Relaxed surfaces of Mo3Br8Hg2 (P-1)

Miller indices refer to the conventional cell with roughly a = 10.2 Å, b = 10.0 Å, c = 9.4 Å, alpha = 81.5°, beta = 76.7°, gamma = 121.8°. A slab's termination, or an adsorbate's site, needn't be the most stable one. Unless it was free, the lattice is the bulk crystal's, which may come from another functional.

A (121) slab (64 Br, 16 Hg and 24 Mo atoms), relaxed in r2SCAN+rVV10 with the first 68 atoms held:
104
Lattice="12.0152 0 0 -7.1213 19.2748 0 0 0 31.7628" pbc="T T F"
Hg 8.385 1.355 12.163
Hg 10.201 3.233 12.204
Br -0.51 5.34 12.173
Br 4.924 10.062 12.496
Br -3.292 16.421 12.537
Br 1.93 8.006 12.623
Mo 0.081 9.803 12.742
Br 0.219 14.638 12.656
Mo -5.197 18.197 12.678
Br 0.075 0.72 12.798
Br 6.68 13.363 12.764
Br -1.824 11.58 12.884
Br 1.975 17.939 12.924
Br 2.515 3.385 13.247
Hg 3.819 5.493 13.217
Hg 5.635 7.371 13.257
Mo 2.509 10.393 13.519
Br 5.986 1.766 13.633
Mo 0.609 12.214 13.637
Br 5.362 16.516 14.081
Br -1.393 8.202 14.198
Br 3.048 12.785 14.393
Br 8.309 4.47 14.51
Mo 1.046 8.772 14.955
Br -4.331 19.22 14.959
Mo -0.854 10.593 15.073
Hg -3.98 13.616 15.335
Br -0.86 17.601 15.344
Hg -2.164 15.494 15.375
Br -0.32 3.047 15.668
Br 3.479 9.406 15.708
Br 8.701 0.992 15.794
Br 6.991 7.624 15.827
Mo 1.574 11.183 15.849
Mo 6.852 2.789 15.914
Br 1.436 6.349 15.936
Br -0.275 12.981 15.969
Br 4.947 4.566 16.055
Br -3.269 10.925 16.095
Hg 0.392 0.357 16.428
Br 2.165 15.646 16.419
Hg 3.469 17.753 16.388
Mo 9.28 3.379 16.69
Mo 7.381 5.2 16.808
Br 5.636 14.027 16.804
Br 0.118 9.502 17.252
Br 5.378 1.188 17.37
Br 9.82 5.771 17.565
Br -4.056 16.731 17.682
Mo 7.817 1.758 18.126
Br 2.441 12.206 18.13
Mo 5.918 3.579 18.244
Hg 2.791 6.602 18.506
Hg 4.608 8.48 18.546
Br 5.911 10.587 18.515
Br -0.67 15.308 18.839
Br 10.25 2.392 18.879
Br 1.747 0.61 18.998
Mo 8.346 4.169 19.021
Br -3.664 13.252 18.965
Br 6.497 5.967 19.14
Mo -5.513 15.05 19.085
Br 1.086 18.61 19.107
Br 4.598 16.827 19.226
Br 3.502 3.911 19.266
Br -3.079 8.632 19.59
Hg -1.775 10.739 19.559
Hg 0.042 12.618 19.599
Br 4.252 15.889 7.463
Br -5.189 18.441 8.154
Br 7.611 10.542 9.383
Br -4.855 14.998 9.44
Br -1.712 17.033 9.442
Br 0.602 2.345 9.642
Mo 5.308 16.822 9.564
Br 3.442 18.649 9.686
Hg -2.705 12.252 9.806
Hg -1.419 14.462 10.288
Mo -4.26 17.395 10.349
Mo -6.139 19.233 10.458
Br -0.95 8.959 10.59
Br 3.84 15.207 11.049
Br 3.427 0.501 11.233
Br 1.577 11.452 11.329
Mo -5.731 15.79 11.778
Mo 4.394 17.619 11.887
Mo -3.089 15.628 19.876
Mo -4.979 17.457 19.985
Br 6.85 2.52 20.434
Br 5 13.471 20.53
Br -2.535 18.04 20.714
Br 9.376 5.013 21.173
Mo -4.571 14.015 21.304
Mo 5.565 15.853 21.414
Hg 2.724 18.785 21.475
Hg 11.132 1.721 21.957
Br -4.191 11.627 22.121
Br -2.136 14.598 22.077
Mo -4.003 16.425 22.199
Br 3.017 16.214 22.321
Br -5.855 18.249 22.323
Br 0.816 3.43 22.38
Br 6.495 14.806 23.609
Br -2.946 17.358 24.3

A (100) slab (32 Br, 8 Hg and 12 Mo atoms), relaxed in r2SCAN+rVV10 with the first 22 atoms held:
52
Lattice="9.3141 0 0 -1.3578 9.8591 0 0 0 29.7208" pbc="T T F"
Mo 3.947 6.694 11.777
Br -0.393 5.458 12.023
Br 7.953 1.998 12.424
Mo 2.138 4.886 12.371
Br -0.044 9.24 12.353
Br 4.702 4.404 12.705
Hg 5.621 1.315 12.913
Br 5.886 7.841 13.159
Hg 3.198 0.986 13.834
Br 2.356 7.033 13.837
Br 1.657 3.299 14.433
Br 7.349 4.498 15.288
Br 6.65 0.764 15.884
Hg 5.808 6.811 15.887
Br 1.762 9.816 16.562
Hg 3.385 6.482 16.807
Br 4.304 3.393 17.015
Mo 6.868 2.912 17.35
Br 1.053 5.799 17.297
Br 7.693 8.417 17.367
Br 0.085 2.339 17.697
Mo 5.059 1.104 17.944
Br 3.335 8.49 7.275
Br 2.72 4.779 7.856
Hg 3.32 0.975 8.197
Hg 0.717 0.902 8.316
Br 6.415 9.791 8.506
Br 8.631 3.845 8.642
Br 0.362 7.393 9.053
Br 5.22 2.556 9.394
Mo 2.94 6.9 9.353
Br 5.485 6.347 9.683
Mo 1.151 5.077 9.952
Mo 3.684 4.554 10.28
Br 3.24 9.015 10.807
Br 1.897 2.76 10.926
Mo 1.409 7.239 11.443
Mo 7.597 0.559 18.278
Br 7.11 5.038 18.795
Br 4.408 8.641 18.914
Mo 5.322 3.243 19.441
Mo 7.855 2.721 19.769
Br 3.521 1.45 20.038
Br 3.786 5.242 20.327
Mo 6.067 0.897 20.368
Br 8.644 0.404 20.668
Br 0.375 3.952 21.078
Br 1.233 7.866 21.215
Hg 8.29 6.896 21.405
Hg 5.686 6.823 21.524
Br 6.286 3.018 21.865
Br 4.313 9.167 22.446

A (201) slab (48 Br, 12 Hg and 18 Mo atoms), relaxed in r2SCAN+rVV10 with the first 44 atoms held:
78
Lattice="9.9522 0 0 -1.928 17.1097 0 0 0 30.6079" pbc="T T F"
Br 2.063 4.796 11.322
Br 2.743 8.364 11.451
Mo 6.674 6.174 12.071
Hg 2.064 14.338 12.359
Mo 5.13 8.254 12.499
Br 6.499 1.171 12.725
Br -1.778 16.939 12.69
Hg 2.069 16.93 12.688
Br 5.25 14.673 12.771
Br 7.501 8.205 13.523
Br 8.18 4.598 13.57
Hg 0.73 5.948 13.607
Br 4.577 5.939 13.604
Mo 7.621 14.624 13.796
Hg 0.735 8.541 13.936
Mo 6.077 16.704 14.224
Br 0.376 10.893 14.627
Br 4.259 9.445 14.692
Br 0.056 14.514 14.844
Br 7.033 12.346 14.941
Br 2.664 0.972 14.972
Mo -1.448 16.617 15.239
Mo 5.518 14.419 15.369
Br 3.334 12.953 15.636
Br 8.917 1.58 15.667
Br 4.014 16.521 15.764
Br 1.739 4.48 15.916
Br 5.621 3.032 15.981
Mo 7.945 14.331 16.384
Hg 5.263 5.385 16.672
Mo 6.401 16.411 16.812
Br 1.421 7.986 17.004
Hg 5.268 7.977 17.001
Br 7.77 9.328 17.038
Br 8.449 5.72 17.085
Br -1.18 16.362 17.836
Br -0.501 12.754 17.883
Hg 2.001 14.105 17.92
Br 5.848 14.096 17.918
Mo 0.868 5.671 18.109
Hg 2.006 16.697 18.249
Mo -0.677 7.751 18.537
Br 3.255 5.561 19.157
Br 3.935 9.129 19.285
Br 1.022 4.501 5.987
Hg 0.514 6.534 7.252
Br 7.342 5.324 7.418
Br 6.867 8.786 8.345
Br 3.274 10.091 8.419
Br 3.953 6.495 8.472
Hg 0.705 8.707 8.669
Mo 6.36 6.467 9.483
Mo 4.799 8.54 9.905
Br 8.758 6.377 10.535
Br 5.788 4.183 10.636
Br -0.526 9.982 10.721
Mo 7.223 8.462 10.92
Mo 4.253 6.257 11.056
Br 5.72 10.532 11.348
Br 2.538 12.038 11.647
Br -1.389 13.453 11.728
Br 7.386 0.473 18.88
Br 3.46 1.888 18.961
Br 0.278 3.393 19.26
Mo 1.744 7.668 19.552
Mo 8.727 5.463 19.688
Br 6.524 3.943 19.887
Br 0.21 9.742 19.972
Br 7.192 7.549 20.073
Mo 1.199 5.386 20.702
Mo -0.362 7.459 21.125
Hg 5.293 5.218 21.938
Br 2.045 7.431 22.136
Br 2.724 3.834 22.189
Br 9.083 5.139 22.263
Br 8.608 8.601 23.19
Hg 5.484 7.391 23.356
Br 4.976 9.425 24.621

A (011) slab (32 Br, 8 Hg and 12 Mo atoms), relaxed in r2SCAN+rVV10 with the first 18 atoms held:
52
Lattice="10.2521 0 0 2.6136 10.1073 0 0 0 29.1108" pbc="T T F"
Br 7.532 9.027 12.421
Hg 10.683 8.481 12.525
Mo 3.945 1.341 12.586
Br 2.935 3.735 12.745
Br 4.54 7.122 12.668
Br 9.514 2.76 12.831
Br 1.882 0.456 13.945
Hg 7.996 0.547 13.975
Br 8.497 6.02 14.378
Br 5.451 1.673 14.733
Hg 5.952 7.146 15.136
Br 12.066 7.236 15.166
Br 4.434 4.933 16.28
Br 9.408 0.571 16.443
Br 11.013 3.957 16.366
Mo 10.003 6.351 16.525
Hg 5.879 9.319 16.585
Br 9.03 8.772 16.69
Br 0.418 0.357 7.335
Br 4.047 1.65 8.038
Hg 8.388 1.458 8.391
Br 9.358 9.419 9.137
Hg 7.907 3.859 9.257
Br 5.641 8.486 9.284
Br 4.277 4.955 9.442
Mo 2.038 0.77 9.451
Br 1.089 3.212 9.61
Mo 4.506 0.312 10.235
Mo 3.518 2.728 10.391
Br 7.786 5.998 10.441
Br 2.673 9.921 10.826
Br 5.961 2.247 11.243
Br 11.348 6.475 11.225
Mo 5.111 9.489 11.637
Mo 1.479 1.802 11.779
Mo 2.217 5.89 17.332
Mo 11.451 8.31 17.474
Br 2.6 1.217 17.885
Br 7.987 5.445 17.868
Br 3.637 7.879 18.284
Br 6.162 1.694 18.67
Mo 10.43 4.964 18.719
Mo 9.442 7.38 18.876
Br 2.607 4.48 19.501
Br 9.671 2.737 19.669
Mo 11.91 6.922 19.66
Br 10.921 9.313 19.827
Hg 6.041 3.833 19.854
Br 7.204 8.38 19.974
Hg 5.56 6.234 20.72
Br 9.901 6.043 21.073
Br 3.278 7.335 21.776
